Relaxed structures from a DFT study of Hf(NMe2)4 adsorbed on bare RuO2(110)

They can include metastable forms and reference structures, such as a clean host or a free molecule. Learned potentials proposed many of the starting structures, and made any amorphous part.

A slab (C8H24HfN4O72Ru36, net moment 9.8 μB), relaxed in r2SCAN+rVV10 with the first 36 atoms held:
145
Lattice="11.253 0 0 -4.1649 10.4539 0 0 0 33" pbc="T T F"
O 0 0 5
O 8.683 1.742 5
O 6.114 3.484 5
O 3.544 5.227 5
O 0.975 6.969 5
O -1.594 8.711 5
O 2.367 0.725 6.229
Ru 4.341 0.871 6.229
Ru 9.967 0.871 6.229
O 6.316 1.017 6.229
O -0.202 2.467 6.229
Ru 1.772 2.613 6.229
Ru 7.398 2.613 6.229
O 3.747 2.759 6.229
O 8.481 4.21 6.229
Ru -0.797 4.356 6.229
Ru 4.829 4.356 6.229
O 1.177 4.501 6.229
O 5.911 5.952 6.229
Ru 2.26 6.098 6.229
Ru 7.886 6.098 6.229
O -1.392 6.244 6.229
O 3.342 7.694 6.229
Ru -0.31 7.84 6.229
Ru 5.316 7.84 6.229
O 7.29 7.986 6.229
O 0.773 9.436 6.229
Ru -2.879 9.582 6.229
Ru 2.747 9.582 6.229
O 4.721 9.728 6.229
O 0 0 7.457
O 8.683 1.742 7.457
O 6.114 3.484 7.457
O 3.544 5.227 7.457
O 0.975 6.969 7.457
O -1.594 8.711 7.457
O 4.349 0.883 8.098
O 1.768 2.634 8.107
O -0.796 4.376 8.119
O 7.902 6.109 8.12
O 5.338 7.843 8.109
O 2.757 9.593 8.098
Ru 5.633 0.008 9.322
Ru 3.056 1.753 9.318
Ru 4.043 8.714 9.32
Ru 0.005 0.015 9.41
O 1.978 0.159 9.354
O 6.714 1.604 9.385
Ru 8.69 1.756 9.409
O -0.593 1.904 9.367
O 4.147 3.347 9.393
Ru 0.473 3.51 9.357
Ru 6.124 3.496 9.409
O 8.096 3.642 9.363
O 1.576 5.092 9.401
Ru -2.078 5.235 9.376
Ru 3.556 5.238 9.411
O 5.533 5.38 9.37
O -0.994 6.831 9.4
Ru 0.985 6.979 9.397
Ru 6.631 6.965 9.361
O 2.961 7.123 9.355
O 7.692 8.576 9.402
Ru -1.588 8.724 9.394
O 0.388 8.869 9.356
O 5.119 10.318 9.393
O 4.34 0.871 10.556
O 1.768 2.603 10.559
O -0.816 4.351 10.639
O 7.889 6.079 10.649
O 5.309 7.832 10.562
O 2.748 9.58 10.559
O 0.02 0.071 11.345
O 8.708 1.802 11.332
O 6.16 3.532 11.334
O 3.604 5.277 11.349
O 1.026 7.023 11.308
O -1.563 8.777 11.305
Ru 4.359 0.918 12.409
Ru 1.788 2.642 12.412
Ru 5.335 7.867 12.415
Ru 2.782 9.616 12.413
O 1.215 4.52 12.464
Ru -0.246 7.94 12.501
O 7.291 8.028 12.474
O 6.324 1.028 12.552
O 3.748 2.771 12.568
Ru -0.75 4.378 12.606
Ru 2.291 6.107 12.585
Ru 7.894 6.153 12.617
O 0.817 9.507 12.626
Ru -2.882 9.615 12.583
O 4.729 9.734 12.57
O 2.401 0.754 12.656
Ru 9.97 0.905 12.661
O -0.172 2.509 12.671
Ru 7.417 2.639 12.65
Ru 4.861 4.371 12.665
O 5.943 5.999 12.691
O -1.357 6.29 12.676
O 3.355 7.736 12.664
O 8.518 4.263 12.766
O 11.225 0.026 13.752
O 8.629 1.686 13.785
O 6.081 3.409 13.787
O 3.58 5.209 13.756
O 0.868 6.875 13.843
O -1.652 8.568 13.811
H 1.235 3.23 14.691
N -0.458 4.525 14.731
H 6.164 7.643 14.736
N 7.954 6.483 14.776
H 1.641 4.95 14.877
Hf -0.941 6.878 14.872
H 7.644 8.605 14.905
H 8.971 3.497 15.085
C 0.909 4.197 15.141
H 7.547 4.417 15.078
C 7.184 7.664 15.181
H 6.213 5.474 15.435
H -0.853 2.575 15.457
C -1.291 3.578 15.495
C 7.302 5.376 15.502
H 2.043 7.977 15.578
H 1.793 9.738 15.616
N 0.067 8.59 15.836
H 3.68 0.152 15.887
C 1.473 8.776 16.05
H 0.939 4.017 16.22
H -1.79 9.473 16.243
H 7.005 7.648 16.261
C -0.725 9.655 16.387
H -1.35 3.901 16.542
H 7.587 5.39 16.56
H 1.123 6.071 16.958
N -0.927 6.555 17.012
H 1.718 8.828 17.122
H -2.84 7.263 17.508
H -0.523 9.794 17.46
C 0.314 6.219 17.673
C -1.907 6.967 17.982
H 0.21 5.297 18.265
H 0.626 7.014 18.368
H -1.547 7.816 18.587
H -2.129 6.151 18.687

A slab (C8H24HfN4O72Ru36, net moment 9.8 μB), relaxed in r2SCAN+rVV10 with the first 36 atoms held:
145
Lattice="11.253 0 0 -4.1649 10.4539 0 0 0 33" pbc="T T F"
O 0 0 5
O 8.683 1.742 5
O 6.114 3.484 5
O 3.544 5.227 5
O 0.975 6.969 5
O -1.594 8.711 5
O 2.367 0.725 6.229
Ru 4.341 0.871 6.229
Ru 9.967 0.871 6.229
O 6.316 1.017 6.229
O -0.202 2.467 6.229
Ru 1.772 2.613 6.229
Ru 7.398 2.613 6.229
O 3.747 2.759 6.229
O 8.481 4.21 6.229
Ru -0.797 4.356 6.229
Ru 4.829 4.356 6.229
O 1.177 4.501 6.229
O 5.911 5.952 6.229
Ru 2.26 6.098 6.229
Ru 7.886 6.098 6.229
O -1.392 6.244 6.229
O 3.342 7.694 6.229
Ru -0.31 7.84 6.229
Ru 5.316 7.84 6.229
O 7.29 7.986 6.229
O 0.773 9.436 6.229
Ru -2.879 9.582 6.229
Ru 2.747 9.582 6.229
O 4.721 9.728 6.229
O 0 0 7.457
O 8.683 1.742 7.457
O 6.114 3.484 7.457
O 3.544 5.227 7.457
O 0.975 6.969 7.457
O -1.594 8.711 7.457
O 4.352 0.881 8.098
O 1.779 2.626 8.098
O -0.802 4.376 8.108
O 7.888 6.118 8.119
O 5.332 7.85 8.12
O 2.768 9.585 8.109
Ru 5.638 0.002 9.32
Ru 3.063 1.75 9.322
Ru 0.486 3.495 9.319
Ru 0.007 0.012 9.394
O 1.983 0.157 9.356
O 6.714 1.606 9.393
Ru 8.688 1.757 9.411
O -0.592 1.901 9.355
O 4.145 3.346 9.384
Ru 6.12 3.498 9.409
O 8.09 3.646 9.367
O 1.577 5.089 9.394
Ru 3.554 5.238 9.409
Ru 9.156 5.252 9.357
O 5.526 5.384 9.363
O -0.993 6.834 9.401
Ru 0.986 6.98 9.411
Ru 6.606 6.977 9.375
O 2.963 7.122 9.37
O 7.689 8.573 9.4
Ru -1.585 8.721 9.397
Ru 4.061 8.707 9.361
O 0.391 8.865 9.355
O 5.122 10.318 9.402
O 4.343 0.868 10.559
O 1.769 2.613 10.557
O -0.802 4.345 10.559
O 7.867 6.094 10.639
O 5.319 7.821 10.648
O 2.739 9.574 10.562
O 0.033 0.066 11.305
O 8.703 1.814 11.345
O 6.138 3.544 11.332
O 3.59 5.273 11.334
O 1.034 7.018 11.349
O -1.544 8.765 11.308
Ru 4.377 0.904 12.413
Ru 1.789 2.66 12.41
Ru -0.781 4.384 12.413
Ru 2.766 9.608 12.415
O -1.355 6.261 12.465
Ru -2.816 9.681 12.502
O 4.722 9.77 12.47
O 2.412 0.794 12.628
Ru 9.966 0.903 12.583
O 6.324 1.022 12.569
O 3.754 2.77 12.552
O 1.178 4.513 12.568
Ru 7.933 6.12 12.607
Ru -0.279 7.849 12.585
Ru 5.323 7.895 12.615
O -0.168 2.496 12.657
Ru 7.4 2.647 12.661
O 8.51 4.252 12.672
Ru 4.847 4.381 12.65
Ru 2.291 6.113 12.665
O 3.373 7.74 12.688
O 7.325 8.032 12.676
O 0.785 9.478 12.663
O 5.948 6.005 12.766
O 8.655 1.768 13.752
O 6.058 3.427 13.785
O 3.512 5.152 13.787
O 1.009 6.951 13.756
O -1.704 8.614 13.84
O 7.031 10.311 13.814
H -1.333 4.977 14.686
N 8.225 6.269 14.734
H 3.585 9.386 14.712
N 5.377 8.228 14.772
H -0.93 6.697 14.883
Hf 7.738 8.62 14.872
H 5.061 10.348 14.904
H 6.403 5.235 15.083
C -1.661 5.941 15.143
H 4.984 6.161 15.084
C 4.6 9.406 15.17
H 3.642 7.21 15.434
H 7.833 4.317 15.457
C 7.393 5.318 15.495
C 4.731 7.12 15.502
H 3.445 0.946 15.638
H -0.528 9.632 15.633
N -2.488 10.315 15.841
H 1.198 1.895 15.87
C 3.084 0.002 16.082
H -0.156 0.813 16.199
H -1.63 5.753 16.22
H 4.402 9.385 16.247
C 0.911 0.957 16.368
H 7.329 5.638 16.543
H 5.017 7.142 16.561
H -1.503 7.755 17.001
N 7.716 8.308 17.016
H 3.309 0.063 17.157
H 1.093 1.095 17.445
H 5.831 9.108 17.473
C -2.32 7.932 17.7
C 6.739 8.771 17.966
H -2.465 7.015 18.292
H -1.994 8.718 18.399
H 7.128 9.604 18.573
H 6.465 7.97 18.67

A slab (C8H24HfN4O72Ru36, net moment 9.8 μB), relaxed in r2SCAN+rVV10 with the first 36 atoms held:
145
Lattice="11.253 0 0 -4.1649 10.4539 0 0 0 33" pbc="T T F"
O 0 0 5
O 8.683 1.742 5
O 6.114 3.484 5
O 3.544 5.227 5
O 0.975 6.969 5
O -1.594 8.711 5
O 2.367 0.725 6.229
Ru 4.341 0.871 6.229
Ru 9.967 0.871 6.229
O 6.316 1.017 6.229
O -0.202 2.467 6.229
Ru 1.772 2.613 6.229
Ru 7.398 2.613 6.229
O 3.747 2.759 6.229
O 8.481 4.21 6.229
Ru -0.797 4.356 6.229
Ru 4.829 4.356 6.229
O 1.177 4.501 6.229
O 5.911 5.952 6.229
Ru 2.26 6.098 6.229
Ru 7.886 6.098 6.229
O -1.392 6.244 6.229
O 3.342 7.694 6.229
Ru -0.31 7.84 6.229
Ru 5.316 7.84 6.229
O 7.29 7.986 6.229
O 0.773 9.436 6.229
Ru -2.879 9.582 6.229
Ru 2.747 9.582 6.229
O 4.721 9.728 6.229
O 0 0 7.457
O 8.683 1.742 7.457
O 6.114 3.484 7.457
O 3.544 5.227 7.457
O 0.975 6.969 7.457
O -1.594 8.711 7.457
O 4.352 0.883 8.098
O 1.78 2.628 8.098
O -0.802 4.378 8.109
O 7.891 6.118 8.12
O 5.335 7.85 8.119
O 2.769 9.587 8.108
Ru 5.639 0.004 9.318
Ru 3.064 1.752 9.322
Ru 0.487 3.497 9.32
Ru 0.007 0.015 9.396
O 1.984 0.159 9.355
O 6.716 1.607 9.394
Ru 8.69 1.759 9.411
O -0.591 1.903 9.354
O 4.146 3.348 9.385
Ru 6.122 3.499 9.409
O 8.092 3.648 9.369
O 1.579 5.09 9.393
Ru 3.556 5.239 9.409
Ru 9.157 5.254 9.361
O 5.528 5.385 9.362
O -0.992 6.836 9.402
Ru 0.988 6.981 9.41
Ru 6.608 6.978 9.376
O 2.965 7.124 9.367
O 7.69 8.575 9.4
Ru -1.584 8.724 9.394
Ru 4.062 8.708 9.357
O 0.392 8.866 9.354
O 5.123 10.319 9.402
O 4.345 0.871 10.556
O 1.771 2.615 10.559
O -0.801 4.347 10.562
O 7.869 6.096 10.648
O 5.321 7.823 10.64
O 2.74 9.577 10.559
O 0.034 0.071 11.307
O 8.71 1.819 11.349
O 6.143 3.548 11.334
O 3.594 5.275 11.332
O 1.037 7.017 11.345
O -1.543 8.769 11.304
Ru 4.382 0.908 12.409
Ru 1.793 2.662 12.412
Ru -0.777 4.387 12.415
Ru 2.77 9.611 12.413
O -1.351 6.263 12.471
Ru -2.808 9.682 12.5
O 4.727 9.774 12.465
O 2.419 0.796 12.626
Ru 9.968 0.907 12.585
O 6.33 1.026 12.568
O 3.758 2.773 12.552
O 1.182 4.514 12.569
Ru 7.938 6.129 12.616
Ru -0.276 7.853 12.582
Ru 5.323 7.896 12.608
O -0.165 2.498 12.663
Ru 7.404 2.652 12.665
O 8.516 4.26 12.69
Ru 4.85 4.385 12.651
Ru 2.293 6.116 12.662
O 3.373 7.741 12.674
O 7.324 8.04 12.675
O 0.79 9.482 12.656
O 5.951 6.009 12.767
O 8.657 1.771 13.756
O 6.06 3.43 13.787
O 3.515 5.158 13.786
O 1.012 6.955 13.752
O -1.703 8.609 13.811
O 7.042 10.322 13.839
H -1.287 5.071 14.722
N 5.356 8.222 14.733
H 3.528 9.318 14.693
N 8.227 6.306 14.774
H -0.94 6.8 14.905
Hf 7.721 8.646 14.871
H 4.976 10.331 14.882
H 6.455 5.171 15.086
H 5.07 6.147 15.083
C 4.547 9.372 15.144
C -1.644 6.024 15.175
H 7.928 4.317 15.436
C 7.438 5.294 15.505
H 3.69 7.137 15.461
C 4.783 7.098 15.496
H 0.5 1.357 15.602
H 2.219 1.813 15.604
H 3.91 0.061 15.848
N -2.324 10.229 15.827
C 1.467 1.141 16.053
H -0.776 8.865 16.197
H 4.367 9.332 16.222
H -1.591 5.84 16.253
C -1.026 9.915 16.355
H 5.107 7.157 16.543
H 7.353 5.566 16.563
N 7.438 8.532 17.014
H 6.191 10.231 16.981
H 1.442 1.385 17.127
H -0.959 10.146 17.429
H -2.395 7.06 17.486
C 6.651 9.541 17.688
C -3.033 7.795 17.972
H 5.849 9.083 18.286
H -3.984 10.135 18.379
H -2.39 8.462 18.569
H 7.571 7.263 18.683

A slab (C8H24HfN4O72Ru36, net moment 9 μB), relaxed in r2SCAN+rVV10 with the first 36 atoms held:
145
Lattice="11.253 0 0 -4.1649 10.4539 0 0 0 33" pbc="T T F"
O 0 0 5
O 8.683 1.742 5
O 6.114 3.484 5
O 3.544 5.227 5
O 0.975 6.969 5
O -1.594 8.711 5
O 2.367 0.725 6.229
Ru 4.341 0.871 6.229
Ru 9.967 0.871 6.229
O 6.316 1.017 6.229
O -0.202 2.467 6.229
Ru 1.772 2.613 6.229
Ru 7.398 2.613 6.229
O 3.747 2.759 6.229
O 8.481 4.21 6.229
Ru -0.797 4.356 6.229
Ru 4.829 4.356 6.229
O 1.177 4.501 6.229
O 5.911 5.952 6.229
Ru 2.26 6.098 6.229
Ru 7.886 6.098 6.229
O -1.392 6.244 6.229
O 3.342 7.694 6.229
Ru -0.31 7.84 6.229
Ru 5.316 7.84 6.229
O 7.29 7.986 6.229
O 0.773 9.436 6.229
Ru -2.879 9.582 6.229
Ru 2.747 9.582 6.229
O 4.721 9.728 6.229
O 0 0 7.457
O 8.683 1.742 7.457
O 6.114 3.484 7.457
O 3.544 5.227 7.457
O 0.975 6.969 7.457
O -1.594 8.711 7.457
O 4.335 0.894 8.109
O 1.775 2.635 8.123
O -0.777 4.364 8.121
O 7.909 6.101 8.107
O 5.327 7.849 8.097
O 2.751 9.596 8.097
Ru 5.624 0.012 9.319
Ru 6.613 6.971 9.317
Ru 4.037 8.72 9.319
Ru 0.008 0.013 9.408
O 1.978 0.161 9.372
O 6.717 1.604 9.391
Ru 3.043 1.768 9.362
Ru 8.694 1.753 9.407
O -0.587 1.899 9.367
O 4.147 3.35 9.403
Ru 0.493 3.492 9.382
Ru 6.126 3.494 9.409
O 8.103 3.638 9.367
O 1.576 5.091 9.405
Ru -2.053 5.223 9.357
Ru 3.555 5.238 9.39
O 5.531 5.379 9.354
O -0.992 6.834 9.403
Ru 0.98 6.984 9.395
O 2.956 7.127 9.357
O 7.689 8.575 9.394
Ru -1.589 8.726 9.412
O 0.381 8.872 9.356
O 5.12 10.316 9.384
O 5.314 7.835 10.55
O 4.334 0.866 10.562
O -0.799 4.339 10.644
O 7.883 6.09 10.559
O 2.743 9.579 10.551
O 1.757 2.606 10.657
O 0.033 0.059 11.335
O 8.727 1.789 11.331
O 6.173 3.522 11.348
O 3.596 5.279 11.303
O 1 7.04 11.31
O -1.575 8.779 11.357
Ru 4.36 0.89 12.416
Ru 7.898 6.124 12.412
Ru 5.357 7.875 12.4
Ru 2.766 9.633 12.402
O 3.786 2.764 12.509
Ru 2.338 6.21 12.479
O -1.399 6.286 12.504
O 4.73 9.737 12.529
Ru 9.982 0.89 12.639
O 6.316 1.024 12.563
Ru 1.816 2.62 12.606
Ru -0.814 4.399 12.591
Ru 4.867 4.355 12.578
O 1.199 4.547 12.641
O 3.396 7.772 12.629
Ru -0.322 7.88 12.592
O 7.298 7.991 12.569
O 2.404 0.762 12.704
O -0.174 2.514 12.748
Ru 7.424 2.621 12.664
O 8.499 4.254 12.689
O 5.923 5.99 12.655
O 0.805 9.462 12.663
Ru -2.88 9.613 12.673
O 8.636 1.643 13.783
O 6.147 3.452 13.767
O 3.452 5.165 13.825
O -1.636 8.735 13.779
O 7.023 10.39 13.792
O 0.975 6.873 13.885
Hf 1.557 5.067 14.663
N 2.044 2.835 14.847
N -0.723 4.67 14.786
H 3.821 1.663 14.929
H 8.76 5.848 14.854
H -0.997 6.794 14.945
H 10.12 2.603 15.039
H 4.111 3.407 14.979
H 0.297 1.656 15.127
C -1.456 5.858 15.24
H 2.754 7.586 15.216
C 3.429 2.628 15.298
H 1.794 0.812 15.404
H 8.768 3.651 15.353
C 1.289 1.775 15.529
C -1.4 3.555 15.464
H 4.327 6.856 15.496
C 3.395 7.145 15.978
H -1.564 5.832 16.335
H 3.45 2.551 16.396
H -1.173 3.549 16.541
N 2.8 5.898 16.495
H 1.114 8.119 16.522
H 1.224 1.976 16.612
N 1.364 6.051 16.821
H 3.586 7.861 16.784
H 4.642 5.222 17.101
H 1.199 4.013 17.33
C 0.953 7.375 17.297
H -0.117 7.325 17.487
C 3.66 5.36 17.551
C 0.916 4.992 17.724
H -0.169 5.039 17.757
H 3.313 4.39 17.894
H 1.471 7.654 18.221
H 3.748 6.052 18.397
H 1.315 5.107 18.737

A slab (C8H24HfN4O72Ru36, net moment 5.2 μB), relaxed in rev-vdW-DF2 with the first 36 atoms held:
145
Lattice="11.316 0 0 -4.1882 10.5124 0 0 0 33.1848" pbc="T T F"
O 0 0 5.028
O 8.732 1.752 5.028
O 6.148 3.503 5.028
O 3.564 5.256 5.028
O 0.981 7.008 5.028
O -1.603 8.76 5.028
O 2.38 0.729 6.264
Ru 4.365 0.876 6.264
Ru 10.023 0.876 6.264
O 6.351 1.023 6.264
O -0.203 2.481 6.264
Ru 1.782 2.628 6.264
Ru 7.439 2.628 6.264
O 3.768 2.775 6.264
O 8.528 4.234 6.264
Ru -0.802 4.38 6.264
Ru 4.856 4.38 6.264
O 1.184 4.526 6.264
O 5.944 5.985 6.264
Ru 2.273 6.132 6.264
Ru 7.93 6.132 6.264
O -1.4 6.279 6.264
O 3.361 7.737 6.264
Ru -0.312 7.884 6.264
Ru 5.346 7.884 6.264
O 7.331 8.031 6.264
O 0.777 9.489 6.264
Ru -2.895 9.636 6.264
Ru 2.762 9.636 6.264
O 4.747 9.783 6.264
O 0 0 7.499
O 8.732 1.752 7.499
O 6.148 3.503 7.499
O 3.564 5.256 7.499
O 0.981 7.008 7.499
O -1.603 8.76 7.499
O 4.378 0.889 8.157
O 1.791 2.643 8.157
O -0.803 4.401 8.167
O 7.932 6.15 8.179
O 5.36 7.894 8.18
O 2.784 9.642 8.168
Ru 0.008 0.011 9.433
Ru 5.669 0.004 9.373
O 1.99 0.151 9.4
O 6.76 1.622 9.445
Ru 3.081 1.761 9.373
Ru 8.739 1.765 9.446
O -0.598 1.905 9.398
O 4.175 3.375 9.443
Ru 0.49 3.516 9.372
Ru 6.154 3.516 9.448
O 8.133 3.658 9.414
O 1.589 5.129 9.446
Ru 3.573 5.267 9.448
Ru 9.209 5.279 9.406
O 5.552 5.408 9.413
O -0.995 6.881 9.448
Ru 0.989 7.021 9.448
Ru 6.641 7.015 9.422
O 2.972 7.157 9.416
O 7.736 8.627 9.446
Ru -1.595 8.77 9.434
Ru 4.081 8.757 9.41
O 0.388 8.91 9.399
O 5.158 10.382 9.45
O 4.368 0.877 10.6
O 1.782 2.629 10.598
O -0.801 4.373 10.603
O 2.756 9.632 10.606
O 7.92 6.134 10.669
O 5.352 7.876 10.678
O 0.036 0.084 11.354
O 8.765 1.83 11.386
O 6.188 3.571 11.377
O 3.612 5.322 11.377
O 1.041 7.074 11.392
O -1.538 8.822 11.356
Ru 4.417 0.94 12.482
Ru 1.821 2.701 12.479
Ru -0.773 4.436 12.488
O -1.357 6.318 12.513
Ru 2.798 9.686 12.489
Ru -2.817 9.753 12.547
O 4.764 9.837 12.523
O 2.442 0.826 12.641
Ru 10.039 0.933 12.627
O 6.377 1.047 12.588
O 3.789 2.81 12.572
O 1.196 4.561 12.586
Ru -0.267 7.921 12.633
O -0.141 2.537 12.686
Ru 7.47 2.685 12.676
O 8.578 4.299 12.686
Ru 4.902 4.45 12.673
Ru 2.316 6.183 12.678
Ru 7.998 6.176 12.66
O 3.406 7.813 12.705
Ru 5.368 7.967 12.674
O 7.376 8.087 12.693
O 0.8 9.569 12.693
O 6.007 6.08 12.792
O 8.735 1.772 13.775
O 6.111 3.45 13.774
O 3.525 5.197 13.78
O 0.996 7.017 13.771
O 7.078 10.383 13.834
O -1.699 8.673 13.888
H -1.318 5.012 14.716
N 8.286 6.304 14.798
N 5.418 8.284 14.845
H 3.624 9.461 14.778
H -0.926 6.742 14.949
Hf 7.789 8.669 14.913
H 5.12 10.415 14.976
H 6.446 5.274 15.127
H 5.01 6.202 15.117
C -1.659 5.974 15.199
C 4.647 9.469 15.245
H 7.882 4.333 15.495
C 7.444 5.345 15.546
H 3.657 7.263 15.467
C 4.753 7.164 15.55
H 3.382 1.013 15.668
H -0.565 9.751 15.668
H 1.111 1.907 15.941
N -2.551 10.383 15.901
C 3.046 0.054 16.122
H -0.227 0.784 16.271
H -1.619 5.758 16.279
H 4.446 9.453 16.33
C 0.846 0.949 16.437
H 7.377 5.65 16.607
H 5.021 7.163 16.622
H -1.457 7.819 17.046
N 7.803 8.327 17.081
H 3.289 0.126 17.204
H 1.027 1.089 17.524
H 5.881 9.057 17.556
C -2.278 7.981 17.756
C 6.813 8.75 18.042
H -2.401 7.057 18.357
H -1.963 8.781 18.458
H 7.178 9.601 18.656
H 6.575 7.931 18.751

A slab (C8H24HfN4O72Ru36, net moment 7.7 μB), relaxed in vdW-DF2 with the first 36 atoms held:
145
Lattice="11.6063 0 0 -4.2956 10.7821 0 0 0 34.0362" pbc="T T F"
O 0 0 5.157
O 8.956 1.797 5.157
O 6.306 3.593 5.157
O 3.655 5.391 5.157
O 1.006 7.188 5.157
O -1.644 8.985 5.157
O 2.441 0.748 6.425
Ru 4.477 0.898 6.425
Ru 10.28 0.898 6.425
O 6.514 1.049 6.425
O -0.208 2.545 6.425
Ru 1.828 2.695 6.425
Ru 7.63 2.695 6.425
O 3.865 2.846 6.425
O 8.747 4.342 6.425
Ru -0.822 4.493 6.425
Ru 4.981 4.493 6.425
O 1.214 4.642 6.425
O 6.097 6.139 6.425
Ru 2.331 6.29 6.425
Ru 8.134 6.29 6.425
O -1.436 6.44 6.425
O 3.447 7.936 6.425
Ru -0.32 8.086 6.425
Ru 5.483 8.086 6.425
O 7.519 8.237 6.425
O 0.797 9.732 6.425
Ru -2.969 9.883 6.425
Ru 2.833 9.883 6.425
O 4.869 10.034 6.425
O 0 0 7.691
O 8.956 1.797 7.691
O 6.306 3.593 7.691
O 3.655 5.391 7.691
O 1.006 7.188 7.691
O -1.644 8.985 7.691
O 4.487 0.907 8.366
O 1.834 2.706 8.365
O -0.826 4.508 8.374
O 8.133 6.303 8.391
O 5.495 8.092 8.392
O 2.85 9.885 8.376
Ru 5.812 0 9.615
O 2.04 0.153 9.649
Ru 3.157 1.802 9.617
O -0.615 1.953 9.646
Ru 0.5 3.602 9.613
O 0.398 9.137 9.648
Ru 0.004 0.008 9.674
O 6.928 1.657 9.682
Ru 8.96 1.807 9.691
O 4.276 3.454 9.68
Ru 6.31 3.603 9.693
O 8.339 3.752 9.663
O 1.626 5.252 9.684
Ru 3.662 5.399 9.694
Ru 9.441 5.413 9.651
O 5.695 5.547 9.665
O -1.027 7.05 9.685
Ru 1.013 7.196 9.694
Ru 6.81 7.192 9.675
O 3.05 7.338 9.667
O 7.929 8.84 9.685
Ru -1.638 8.989 9.678
Ru 4.185 8.976 9.655
O 5.286 10.641 9.686
O 4.477 0.895 10.881
O 1.826 2.693 10.878
O -0.827 4.483 10.879
O 2.827 9.874 10.883
O 8.119 6.288 10.956
O 5.488 8.073 10.965
O 0.02 0.056 11.642
O -1.598 9.022 11.648
O 8.976 1.85 11.678
O 6.331 3.641 11.669
O 3.691 5.435 11.672
O 1.046 7.232 11.685
Ru 4.508 0.93 12.805
Ru 1.845 2.736 12.802
Ru -0.805 4.514 12.798
Ru 2.843 9.908 12.802
O 6.516 1.046 12.941
O 3.865 2.849 12.936
O 1.211 4.645 12.938
O -1.407 6.447 12.871
Ru -2.911 9.976 12.863
O 4.862 10.064 12.879
O 2.481 0.81 12.957
Ru 10.275 0.923 12.964
O -0.166 2.567 13.005
Ru 7.642 2.722 13.02
O 8.787 4.381 13.022
Ru 5.004 4.527 13.017
Ru 2.352 6.312 13.023
Ru 8.185 6.303 13.007
O 3.472 7.992 13.041
Ru -0.296 8.09 12.974
Ru 5.484 8.143 13.018
O 0.797 9.781 13.015
O 6.142 6.206 13.129
O 7.548 8.269 13.08
O 8.951 1.811 14.129
O 6.272 3.546 14.149
O 3.626 5.342 14.149
O 1.018 7.187 14.133
O 7.27 10.626 14.214
O -1.773 8.899 14.283
H -1.411 5.179 15.198
N 8.469 6.466 15.217
N 5.575 8.48 15.271
Hf 7.999 8.901 15.338
H 3.784 9.68 15.26
H -1.028 6.901 15.39
H 5.278 10.616 15.42
H 6.625 5.429 15.551
C -1.749 6.136 15.648
H 5.16 6.394 15.556
C 4.802 9.686 15.697
H 8.048 4.495 15.937
H 3.817 7.446 15.919
C 7.611 5.497 15.974
C 4.904 7.345 15.989
H 3.439 1.002 16.126
H -0.642 10.021 16.173
N -2.635 10.677 16.344
H 1.159 1.945 16.396
C 3.086 0.068 16.594
H -0.196 0.848 16.683
H -1.727 5.966 16.728
H 4.647 9.671 16.781
C 0.866 0.998 16.876
H 7.539 5.81 17.023
H 5.182 7.346 17.05
H -1.514 8.027 17.54
N 8.031 8.547 17.544
H 3.302 0.154 17.671
H 1.021 1.119 17.959
H 6.105 9.283 18.032
C -2.331 8.195 18.24
C 7.025 8.971 18.519
H -2.464 7.279 18.836
H -2.022 8.992 18.933
H 7.389 9.811 19.133
H 6.783 8.15 19.21
